Relaxed structures from a DFT study of an N dangling bond (backed by three Ga) near the interface of SiO2 on the polar faces of Al0.25Ga0.75N

They can include metastable forms and reference structures, such as a clean host or a free molecule. Learned potentials proposed many of the starting structures, and made any amorphous part.

A periodic cell (Al20Ga59H5N75O73Si33, net moment 1 μB), relaxed in HSE06:
265
Lattice="11.4786 0 0 -0.4415 11.4701 0 0.8757 -0.6175 24.9292" pbc="T T T"
N 8.498 7.174 0.493
N 2.304 8.832 0.459
N 4.617 11.055 0.6
N 9.409 4.157 0.69
N 3.3 5.712 0.729
N 0.167 6.442 0.716
N 5.426 7.93 0.699
N 6.242 4.889 0.752
N 1.886 0.406 0.88
N 10.38 1.127 0.938
N 1.034 3.388 0.859
N 10.76 9.559 0.856
N 7.797 10.304 0.87
N 4.126 2.689 0.959
N 7.228 1.898 1.081
Ga 10.297 7.708 1.238
Ga 4.094 9.293 1.226
Ga 6.792 0.055 1.333
Ga 3.747 0.842 1.325
Ga 11.159 4.698 1.347
Ga 8.031 5.403 1.254
Ga 1.927 7.029 1.275
Ga 7.225 8.499 1.319
Al 1.058 10.057 1.289
Ga 9.046 2.4 1.412
Ga 2.785 3.971 1.431
Al 5.023 6.172 1.382
Al 0.6 1.648 1.465
Ga 5.881 3.19 1.521
Al 9.494 10.85 1.451
N 8.037 5.449 3.245
N 10.277 7.718 3.218
N 4.109 9.225 3.227
N 1.106 9.98 3.207
N 6.775 0.08 3.304
N 3.729 0.854 3.296
N 0.631 1.642 3.328
N 11.172 4.691 3.291
N 5.009 6.219 3.283
N 1.976 7.012 3.261
N 7.163 8.479 3.265
N 9.451 10.793 3.321
N 8.985 2.407 3.363
N 5.901 3.213 3.434
N 2.808 3.998 3.365
Ga 1.953 0.324 3.88
Ga 10.331 1.12 3.935
Ga 1.031 3.436 3.949
Ga 9.394 4.214 3.931
Al 6.322 4.982 3.929
Al 3.265 5.749 3.912
Ga 0.168 6.481 3.878
Ga 8.517 7.22 3.898
Al 5.426 7.988 3.869
Al 2.388 8.757 3.887
Ga 10.787 9.497 3.866
Ga 7.664 10.271 3.916
Ga 4.576 11.018 3.921
Ga 7.211 1.87 3.959
Ga 4.117 2.654 3.956
N 1.94 0.339 5.825
N 6.328 4.976 5.822
N 3.236 5.756 5.814
N 8.526 7.246 5.85
N 5.418 8.026 5.78
N 2.407 8.738 5.814
N 10.778 9.511 5.813
N 10.322 1.111 5.868
N 7.193 1.839 5.899
N 4.113 2.649 5.893
N 0.997 3.444 5.879
N 9.443 4.216 5.875
N 0.189 6.452 5.852
N 7.626 10.308 5.874
N 4.6 11.008 5.886
Al 1.93 6.982 6.422
Al 4.146 9.254 6.449
Ga 9.434 10.779 6.446
Al 6.768 0.087 6.48
Ga 3.701 0.839 6.479
Ga 0.62 1.622 6.471
Ga 8.983 2.397 6.453
Ga 5.9 3.187 6.484
Ga 2.781 3.96 6.456
Al 11.186 4.696 6.453
Ga 8.082 5.465 6.518
Ga 5.013 6.249 6.502
Ga 10.306 7.743 6.459
Ga 7.177 8.507 6.495
Ga 1.058 10.031 6.453
N 11.185 4.666 8.336
N 1.933 6.961 8.325
N 6.763 0.107 8.376
N 3.674 0.883 8.433
N 0.652 1.577 8.413
N 8.979 2.384 8.372
N 5.868 3.227 8.439
N 2.812 3.919 8.39
N 10.279 7.77 8.405
N 4.181 9.23 8.363
N 1.069 10.092 8.418
N 9.441 10.766 8.382
N 8.038 5.443 8.469
N 5.063 6.246 8.495
N 7.136 8.481 8.46
Al 4.119 2.676 8.935
Ga 0.119 6.462 8.934
Ga 2.385 8.761 8.91
Al 1.957 0.368 9.04
Ga 10.311 1.101 8.966
Ga 7.21 1.909 9.017
Ga 1.034 3.39 9.032
Ga 9.418 4.164 9.013
Ga 3.28 5.683 9.027
Ga 7.66 10.282 8.996
Ga 4.565 11.04 9.019
Al 6.322 4.951 9.133
Ga 8.516 7.239 9.102
Al 5.425 8.007 9.148
Ga 10.779 9.536 9.07
N 4.088 2.724 10.773
N 2.361 8.688 10.846
N 10.3 1.115 10.868
N 9.435 4.104 10.923
N 0.157 6.487 10.857
N 7.695 10.291 10.913
N 1.991 0.385 10.991
N 7.256 1.913 10.965
N 0.993 3.308 10.976
N 3.205 5.722 11.01
N 8.536 7.242 11.041
N 4.532 11.021 11.008
N 6.315 4.93 11.095
N 5.345 8.078 11.139
N 10.827 9.578 11.069
Al 1.877 6.952 11.164
Ga 6.795 0.112 11.512
Ga 3.8 0.995 11.479
Al 0.548 1.538 11.546
Al 9.024 2.367 11.542
Ga 11.198 4.671 11.516
Ga 9.434 10.832 11.532
Ga 5.822 3.08 11.572
Ga 2.749 3.89 11.643
Ga 1.175 10.048 11.555
Ga 8.162 5.405 11.658
Ga 10.333 7.737 11.731
Ga 7.22 8.542 11.678
Al 3.943 9.332 11.652
Ga 4.974 6.216 11.795
O 5.08 1.999 13.031
O 2.697 9.719 13.107
O 11.713 0.943 13.16
O 9.318 2.134 13.232
H 2.803 3.781 13.166
H 10.544 7.85 13.25
O 6.936 -0.071 13.281
O 11.381 5.146 13.251
O 8.696 5.253 13.373
O 7.528 8.921 13.444
O 4.976 6.056 13.622
O 9.082 11.043 13.716
Si 10.3 1.081 13.94
Si 7.499 10.412 14.028
Si 10.083 5.236 14.184
Si 5.209 2.276 14.641
O 3.276 7.694 14.661
Si 3.009 9.273 14.689
O 6.381 3.417 14.783
O 4.388 10.049 14.931
Si 4.143 6.352 14.967
O 3.735 2.71 15.149
O 10.169 4 15.215
O 3.004 5.22 15.236
O 10.09 6.546 15.171
O 10.635 1.457 15.472
O 5.617 1.018 15.554
O 6.925 10.479 15.55
O 1.161 3.228 15.681
Si 2.692 3.743 15.82
O 1.878 9.547 15.813
O 7.754 5.58 15.898
Si 5.382 10.921 15.856
Si 11.075 2.946 16
Si 7.126 4.067 16.075
O 5.051 6.56 16.334
Si 8.948 6.658 16.289
O 8.64 8.254 16.528
O 8.145 3.005 16.738
O 10.919 9.645 16.653
O 5.937 4.258 17.162
Si 0.968 9.388 17.162
O 2.972 3.789 17.389
Si 9.472 9.382 17.356
O 4.913 10.581 17.355
O 10.63 3.045 17.566
O 8.609 10.73 17.636
Si 5.593 5.754 17.669
O 9.467 6.167 17.742
O 1.082 7.934 17.916
Si 9.078 2.957 18.072
O 1.435 10.534 18.23
O 6.922 6.269 18.496
Si 3.131 4.606 18.749
O 4.389 5.63 18.728
Si 5.385 -0.457 18.911
O 8.887 1.58 18.869
Si 8.433 5.767 18.923
O 9.878 8.905 18.853
Si 8.479 0.032 18.964
O 1.83 5.538 18.979
O 4.499 0.89 19.119
O 8.591 4.156 19.063
O 6.909 -0.074 19.188
Si 1.386 7.063 19.277
Si 1.691 -0.379 19.755
O 3.395 3.425 19.806
O 4.454 9.728 19.791
O 2.108 1.168 19.959
O 2.613 7.807 20.016
Si 3.589 1.848 20.076
Si 9.961 9.836 20.185
O 11.198 10.861 20.179
O 8.912 6.486 20.282
O 11.58 6.89 20.272
O 8.671 10.784 20.272
Si 3.274 9.102 20.716
O 2.148 10.257 20.802
Si 10.187 7.122 21.053
O 10.046 8.714 21.322
O 4.335 1.884 21.505
O 5.81 -0.246 22.097
O 3.644 8.662 22.241
Si 5.242 1.157 22.601
O 10.094 6.466 22.563
O 5.382 4.222 23.233
O 6.15 8.648 23.186
O 11.481 4.295 23.294
O 1.577 7.303 23.257
O 6.411 1.942 23.399
O 10.231 1.926 23.383
O 8.785 4.101 23.397
O 2.776 4.697 23.357
O 7.404 6.267 23.406
O 1.556 0.865 23.523
Ga 6.029 10.39 23.541
O 4.68 6.624 23.561
O 8.735 8.338 23.58
Si 2.716 8.372 23.559
O 10.339 10.346 23.642
O 8.207 -0.546 23.662
O 4.133 0.635 23.739
Ga 7.031 3.691 23.733
Ga 1.213 5.566 23.69
Si 8.958 6.752 23.682
O 2.017 9.851 23.692
Si 10.218 3.465 23.8
Ga 11.286 0.588 23.885
Si 4.223 5.082 23.855
Si 6.157 7.243 23.851
Si 8.872 9.856 24.033
Si 2.724 -0.068 24.051
H 1.938 2.75 24.765
H 11.581 9.044 24.767
H 5.111 2.103 24.876

A periodic cell (Al20Ga59H5N75O73Si33, charge -1), relaxed in HSE06:
265
Lattice="11.4786 0 0 -0.4415 11.4701 0 0.8757 -0.6175 24.9292" pbc="T T T"
N 8.501 7.173 0.505
N 2.31 8.835 0.467
N 4.632 11.069 0.603
N 9.42 4.154 0.7
N 0.176 6.443 0.737
N 5.428 7.929 0.712
N 6.245 4.886 0.78
N 3.303 5.717 0.751
N 1.885 0.408 0.894
N 1.044 3.391 0.876
N 10.761 9.562 0.867
N 7.781 10.329 0.852
N 10.371 1.141 0.957
N 7.227 1.929 1.018
N 4.143 2.697 0.977
Ga 10.297 7.709 1.242
Ga 4.112 9.312 1.224
Ga 6.814 0.163 1.333
Ga 3.761 0.851 1.322
Ga 8.034 5.39 1.258
Ga 1.935 7.033 1.288
Ga 7.224 8.525 1.312
Al 1.059 10.061 1.297
Ga 8.964 2.383 1.419
Ga 2.801 3.967 1.444
Ga 11.157 4.691 1.357
Al 5.034 6.165 1.394
Al 9.482 10.863 1.442
Al 0.59 1.652 1.474
Ga 5.944 3.14 1.532
N 10.281 7.72 3.226
N 4.109 9.227 3.233
N 1.109 9.98 3.217
N 6.775 0.062 3.332
N 3.733 0.856 3.303
N 0.639 1.643 3.34
N 11.18 4.697 3.305
N 8.043 5.448 3.258
N 5.011 6.226 3.298
N 1.98 7.016 3.277
N 7.168 8.48 3.266
N 9.45 10.794 3.322
N 9.014 2.417 3.402
N 2.808 4.001 3.381
N 5.89 3.228 3.471
Ga 1.961 0.329 3.877
Ga 10.333 1.126 3.935
Ga 7.218 1.874 3.907
Ga 9.401 4.212 3.937
Al 6.324 4.981 3.932
Al 3.27 5.751 3.916
Ga 0.172 6.484 3.879
Ga 8.517 7.219 3.893
Al 5.43 7.994 3.865
Al 2.393 8.76 3.889
Ga 10.785 9.502 3.861
Ga 7.661 10.274 3.915
Ga 4.585 11.02 3.92
Ga 4.125 2.658 3.958
Ga 1.034 3.438 3.951
N 1.943 0.339 5.831
N 6.332 4.985 5.834
N 3.238 5.758 5.825
N 5.421 8.03 5.784
N 2.409 8.739 5.822
N 10.78 9.511 5.816
N 10.329 1.107 5.879
N 7.196 1.841 5.89
N 4.111 2.649 5.906
N 0.998 3.445 5.888
N 9.448 4.224 5.891
N 0.192 6.454 5.861
N 8.528 7.249 5.854
N 7.632 10.306 5.884
N 4.598 11.008 5.897
Ga 8.98 2.397 6.434
Al 1.932 6.983 6.422
Al 4.149 9.257 6.446
Ga 1.06 10.032 6.446
Ga 9.436 10.78 6.442
Al 6.772 0.094 6.463
Ga 3.703 0.84 6.476
Ga 0.621 1.622 6.466
Ga 5.907 3.184 6.464
Ga 2.783 3.96 6.454
Al 11.188 4.698 6.454
Ga 8.085 5.468 6.517
Ga 5.018 6.252 6.498
Ga 10.307 7.744 6.453
Ga 7.181 8.509 6.491
N 11.188 4.667 8.342
N 1.933 6.961 8.333
N 6.764 0.108 8.372
N 3.674 0.883 8.439
N 0.653 1.579 8.416
N 8.98 2.385 8.367
N 5.87 3.229 8.436
N 2.813 3.921 8.394
N 10.279 7.769 8.405
N 4.184 9.229 8.365
N 1.068 10.092 8.418
N 9.442 10.766 8.386
N 8.039 5.446 8.475
N 5.065 6.248 8.499
N 7.137 8.48 8.463
Al 4.123 2.678 8.925
Ga 0.118 6.462 8.929
Ga 2.387 8.764 8.901
Al 1.955 0.368 9.03
Ga 10.31 1.104 8.954
Ga 7.211 1.911 9.003
Ga 1.036 3.39 9.028
Ga 9.417 4.163 9.005
Ga 3.284 5.683 9.022
Ga 7.658 10.283 8.986
Ga 4.568 11.04 9.007
Al 6.323 4.95 9.125
Ga 8.516 7.24 9.098
Al 5.427 8.007 9.144
Ga 10.778 9.535 9.06
N 4.088 2.723 10.768
N 2.361 8.69 10.841
N 10.3 1.117 10.863
N 9.435 4.104 10.921
N 0.156 6.487 10.857
N 7.692 10.291 10.909
N 1.985 0.383 10.986
N 7.256 1.913 10.959
N 0.993 3.308 10.977
N 3.206 5.722 11.011
N 8.536 7.242 11.042
N 4.532 11.019 11.004
N 6.315 4.93 11.093
Al 1.879 6.953 11.145
N 5.344 8.078 11.14
N 10.825 9.576 11.064
Ga 6.794 0.114 11.505
Ga 3.794 0.99 11.452
Al 0.545 1.539 11.54
Al 9.022 2.368 11.534
Ga 11.199 4.672 11.51
Ga 1.171 10.045 11.537
Ga 9.432 10.832 11.509
Ga 5.823 3.079 11.565
Ga 2.751 3.889 11.638
Al 3.943 9.332 11.647
Ga 8.162 5.405 11.65
Ga 10.333 7.736 11.727
Ga 7.22 8.542 11.673
Ga 4.974 6.216 11.79
O 5.09 2.009 13.03
O 2.702 9.709 13.106
O 11.71 0.949 13.157
O 9.313 2.135 13.228
H 2.806 3.78 13.162
O 11.376 5.144 13.249
H 10.543 7.85 13.247
O 6.933 -0.07 13.276
O 8.69 5.254 13.371
O 7.525 8.922 13.442
O 4.977 6.06 13.622
O 9.078 11.045 13.722
Si 10.295 1.082 13.933
Si 7.497 10.415 14.022
Si 10.077 5.236 14.179
Si 5.21 2.278 14.637
O 3.28 7.694 14.675
Si 3.006 9.272 14.687
O 6.379 3.421 14.788
O 4.379 10.056 14.936
Si 4.144 6.35 14.966
O 3.735 2.707 15.148
O 10.166 4.002 15.215
O 3.002 5.218 15.227
O 10.085 6.545 15.17
O 10.631 1.459 15.467
O 6.921 10.479 15.545
O 5.619 1.021 15.553
O 1.159 3.227 15.675
Si 2.691 3.742 15.814
O 1.865 9.541 15.803
O 7.75 5.578 15.899
Si 5.381 10.924 15.856
Si 11.072 2.946 15.995
Si 7.125 4.065 16.08
O 5.051 6.548 16.336
Si 8.943 6.656 16.289
O 8.629 8.25 16.525
O 10.906 9.642 16.648
O 8.147 3.001 16.736
O 5.939 4.251 17.171
Si 0.957 9.38 17.154
O 2.969 3.795 17.381
Si 9.46 9.38 17.355
O 4.918 10.58 17.355
O 10.631 3.043 17.562
O 8.595 10.727 17.632
Si 5.591 5.747 17.674
O 9.463 6.165 17.74
O 1.066 7.925 17.904
Si 9.079 2.954 18.071
O 1.428 10.524 18.219
O 6.92 6.265 18.496
Si 3.123 4.604 18.748
O 4.385 5.624 18.73
O 9.863 8.9 18.849
Si 5.377 -0.458 18.913
O 8.889 1.575 18.863
Si 8.432 5.766 18.925
Si 8.471 0.03 18.965
O 1.823 5.539 18.972
O 4.483 0.885 19.106
O 8.591 4.154 19.058
O 6.9 -0.063 19.189
Si 1.375 7.063 19.274
Si 1.682 -0.387 19.745
O 3.381 3.417 19.796
O 4.447 9.722 19.781
O 2.088 1.164 19.929
O 2.603 7.814 19.998
Si 3.569 1.838 20.069
Si 9.951 9.828 20.185
O 11.189 10.85 20.161
O 8.909 6.487 20.278
O 11.571 6.887 20.266
O 8.662 10.777 20.266
Si 3.27 9.1 20.718
O 2.145 10.258 20.791
Si 10.182 7.114 21.064
O 10.045 8.708 21.319
O 4.298 1.861 21.496
O 5.745 -0.283 22.106
O 3.635 8.64 22.231
Si 5.215 1.14 22.596
O 10.086 6.452 22.559
O 6.132 8.647 23.209
O 6.407 1.923 23.332
O 10.281 1.951 23.33
O 5.402 4.209 23.284
O 11.478 4.322 23.308
O 1.582 7.303 23.268
O 8.787 4.1 23.418
O 2.788 4.693 23.372
O 7.404 6.273 23.412
O 1.545 0.858 23.538
Ga 6.049 10.402 23.549
O 7.793 10.877 23.513
O 4.681 6.616 23.57
O 8.763 8.325 23.587
Si 2.726 8.369 23.571
Ga 1.228 5.564 23.717
Si 8.959 6.738 23.695
O 2.041 9.855 23.691
O 10.359 10.345 23.661
O 4.114 0.665 23.756
Si 10.226 3.467 23.816
Ga 7.047 3.627 23.783
Ga 11.268 0.601 23.915
Si 4.236 5.073 23.881
Si 6.157 7.239 23.866
Si 8.878 9.854 24.015
Si 2.719 -0.063 24.068
H 1.947 2.749 24.782
H 11.578 9.05 24.778
H 5.126 2.11 24.894

A periodic cell (Al20Ga59H5N75O73Si33, charge +1), relaxed in HSE06:
265
Lattice="11.4786 0 0 -0.4415 11.4701 0 0.8757 -0.6175 24.9292" pbc="T T T"
N 8.502 7.171 0.489
N 2.311 8.828 0.455
N 4.621 11.052 0.607
N 9.411 4.156 0.693
N 3.305 5.708 0.724
N 0.17 6.439 0.708
N 5.43 7.925 0.698
N 6.249 4.881 0.757
N 10.767 9.553 0.85
N 1.892 0.403 0.877
N 10.388 1.121 0.935
N 1.041 3.386 0.853
N 7.805 10.296 0.88
N 4.138 2.682 0.963
N 7.242 1.881 1.142
Ga 10.303 7.704 1.233
Ga 4.095 9.283 1.225
Ga 6.798 0.034 1.315
Ga 3.747 0.838 1.324
Ga 11.17 4.699 1.34
Ga 8.036 5.407 1.251
Ga 1.929 7.025 1.268
Ga 7.228 8.487 1.317
Al 1.064 10.052 1.282
Ga 9.067 2.397 1.384
Ga 2.792 3.97 1.426
Al 5.023 6.17 1.381
Al 9.507 10.841 1.444
Al 0.611 1.647 1.458
Ga 5.885 3.187 1.526
N 8.037 5.452 3.241
N 10.279 7.716 3.213
N 4.11 9.225 3.225
N 1.109 9.979 3.202
N 6.779 0.092 3.313
N 3.728 0.855 3.294
N 0.631 1.642 3.321
N 11.172 4.688 3.285
N 5.009 6.22 3.281
N 1.977 7.01 3.256
N 7.163 8.48 3.264
N 9.456 10.789 3.316
N 8.972 2.399 3.361
N 5.904 3.213 3.446
N 2.808 3.997 3.36
Ga 1.952 0.32 3.88
Ga 10.344 1.105 3.928
Ga 1.032 3.436 3.947
Ga 9.396 4.229 3.921
Al 6.323 4.995 3.931
Al 3.264 5.749 3.911
Ga 0.171 6.482 3.876
Ga 8.522 7.224 3.899
Al 5.425 7.989 3.872
Al 2.387 8.754 3.886
Ga 10.796 9.49 3.864
Ga 7.678 10.261 3.912
Ga 4.563 11.015 3.921
Ga 7.204 1.873 3.982
Ga 4.104 2.653 3.958
N 1.938 0.34 5.822
N 6.327 4.975 5.821
N 3.235 5.757 5.811
N 0.187 6.453 5.847
N 8.526 7.247 5.848
N 5.417 8.027 5.779
N 2.405 8.74 5.81
N 10.777 9.513 5.809
N 10.317 1.116 5.859
N 7.192 1.842 5.908
N 4.115 2.651 5.891
N 0.997 3.444 5.874
N 9.441 4.211 5.865
N 7.624 10.312 5.867
N 4.6 11.01 5.881
Al 11.189 4.699 6.45
Al 1.93 6.984 6.422
Ga 9.435 10.779 6.446
Al 6.765 0.086 6.487
Ga 3.698 0.841 6.483
Ga 0.623 1.625 6.472
Ga 8.983 2.399 6.463
Ga 5.895 3.192 6.497
Ga 2.78 3.965 6.459
Ga 8.081 5.467 6.519
Ga 5.009 6.251 6.507
Ga 10.307 7.745 6.462
Ga 7.174 8.505 6.497
Al 4.143 9.252 6.453
Ga 1.059 10.032 6.458
N 11.181 4.668 8.331
N 1.931 6.963 8.321
N 6.761 0.108 8.378
N 3.674 0.886 8.431
N 0.649 1.577 8.411
N 8.978 2.385 8.375
N 5.866 3.229 8.442
N 2.81 3.921 8.389
N 10.278 7.774 8.405
N 4.179 9.234 8.362
N 1.068 10.095 8.419
N 9.439 10.769 8.379
N 8.037 5.444 8.465
N 5.061 6.248 8.494
N 7.136 8.484 8.457
Al 4.116 2.678 8.942
Ga 0.12 6.465 8.935
Ga 2.382 8.762 8.918
Al 1.957 0.369 9.05
Ga 10.31 1.101 8.975
Ga 7.207 1.91 9.026
Ga 1.031 3.391 9.034
Ga 9.417 4.167 9.018
Ga 3.276 5.687 9.032
Ga 7.659 10.284 9.004
Ga 4.561 11.042 9.029
Al 6.319 4.954 9.138
Ga 8.515 7.242 9.101
Ga 10.781 9.54 9.079
Al 5.422 8.01 9.152
N 4.086 2.728 10.775
N 10.299 1.114 10.871
N 9.432 4.105 10.923
N 0.154 6.489 10.856
N 2.359 8.688 10.851
N 7.697 10.293 10.916
N 1.995 0.389 10.996
N 7.254 1.916 10.969
N 0.988 3.31 10.976
N 3.201 5.724 11.011
N 8.532 7.243 11.04
N 4.531 11.024 11.011
N 6.313 4.932 11.094
N 5.343 8.08 11.138
N 10.828 9.582 11.078
Al 1.875 6.955 11.178
Ga 6.794 0.113 11.517
Ga 3.805 1.003 11.505
Al 9.023 2.369 11.547
Ga 11.194 4.673 11.52
Al 0.548 1.537 11.552
Ga 5.82 3.082 11.578
Ga 2.747 3.893 11.641
Ga 1.182 10.053 11.579
Ga 9.432 10.834 11.556
Ga 8.158 5.405 11.661
Ga 10.33 7.738 11.724
Ga 7.216 8.544 11.682
Al 3.942 9.336 11.656
Ga 4.972 6.218 11.8
O 5.067 1.988 13.027
O 2.68 9.735 13.105
O 11.711 0.936 13.16
O 9.322 2.135 13.234
H 2.789 3.777 13.166
O 11.38 5.157 13.249
O 6.937 -0.069 13.283
H 10.53 7.847 13.25
O 8.696 5.249 13.37
O 7.53 8.922 13.444
O 4.973 6.048 13.622
O 9.081 11.043 13.711
Si 10.301 1.083 13.946
Si 7.496 10.412 14.034
Si 10.081 5.237 14.186
Si 5.2 2.274 14.642
O 3.269 7.694 14.628
Si 3.003 9.275 14.686
O 6.376 3.411 14.772
O 4.389 10.043 14.917
Si 4.134 6.355 14.963
O 3.727 2.716 15.14
O 10.169 4 15.213
O 2.995 5.223 15.233
O 10.085 6.552 15.165
O 10.634 1.457 15.476
O 5.605 1.014 15.55
O 6.92 10.48 15.553
O 1.157 3.229 15.683
Si 2.687 3.746 15.822
O 1.885 9.544 15.82
O 7.75 5.585 15.887
Si 5.373 10.918 15.853
Si 11.071 2.948 16.005
Si 7.119 4.072 16.064
O 5.039 6.573 16.329
Si 8.942 6.662 16.286
O 8.641 8.258 16.525
O 8.137 3.011 16.732
O 10.925 9.641 16.652
O 5.925 4.268 17.144
Si 0.972 9.386 17.167
O 4.896 10.577 17.349
O 2.971 3.788 17.39
Si 9.477 9.383 17.354
O 10.621 3.048 17.567
O 8.619 10.733 17.632
Si 5.585 5.762 17.66
O 9.461 6.167 17.737
O 1.088 7.932 17.919
Si 9.067 2.961 18.068
O 1.434 10.531 18.239
O 6.916 6.273 18.487
Si 3.132 4.606 18.75
O 4.386 5.634 18.724
Si 5.384 -0.462 18.905
O 8.873 1.584 18.865
Si 8.424 5.769 18.917
O 9.884 8.909 18.853
Si 8.48 0.033 18.957
O 1.828 5.533 18.988
O 4.505 0.887 19.127
O 8.579 4.158 19.062
O 6.91 -0.09 19.177
Si 1.387 7.059 19.279
Si 1.693 -0.379 19.762
O 3.403 3.425 19.808
O 4.456 9.725 19.791
O 2.115 1.167 19.972
O 2.611 7.801 20.027
Si 3.595 1.849 20.077
Si 9.961 9.84 20.184
O 11.203 10.86 20.196
O 8.905 6.487 20.279
O 11.578 6.893 20.273
O 8.674 10.792 20.27
Si 3.275 9.1 20.713
O 2.153 10.257 20.811
Si 10.182 7.126 21.042
O 10.034 8.715 21.323
O 4.344 1.889 21.511
O 5.837 -0.236 22.091
O 3.652 8.669 22.244
Si 5.25 1.158 22.599
O 10.095 6.467 22.559
O 5.385 4.215 23.228
O 6.157 8.65 23.194
O 11.485 4.284 23.297
O 1.58 7.301 23.255
O 6.415 1.939 23.424
O 10.219 1.914 23.407
O 8.788 4.099 23.402
O 2.777 4.691 23.356
O 7.407 6.263 23.408
O 1.566 0.868 23.525
Ga 6.029 10.389 23.534
O 4.685 6.619 23.556
O 8.727 8.34 23.586
Si 2.719 8.37 23.551
O 10.34 10.343 23.648
O 8.204 -0.532 23.712
O 4.147 0.618 23.739
Ga 7.033 3.695 23.725
Ga 1.215 5.564 23.676
Si 8.961 6.753 23.674
O 2.011 9.846 23.698
Si 10.219 3.461 23.797
Si 4.226 5.078 23.848
Si 6.159 7.239 23.849
Ga 11.298 0.583 23.866
Si 2.732 -0.074 24.045
Si 8.875 9.854 24.041
H 1.945 2.75 24.759
H 11.592 9.033 24.76
H 5.136 2.098 24.88
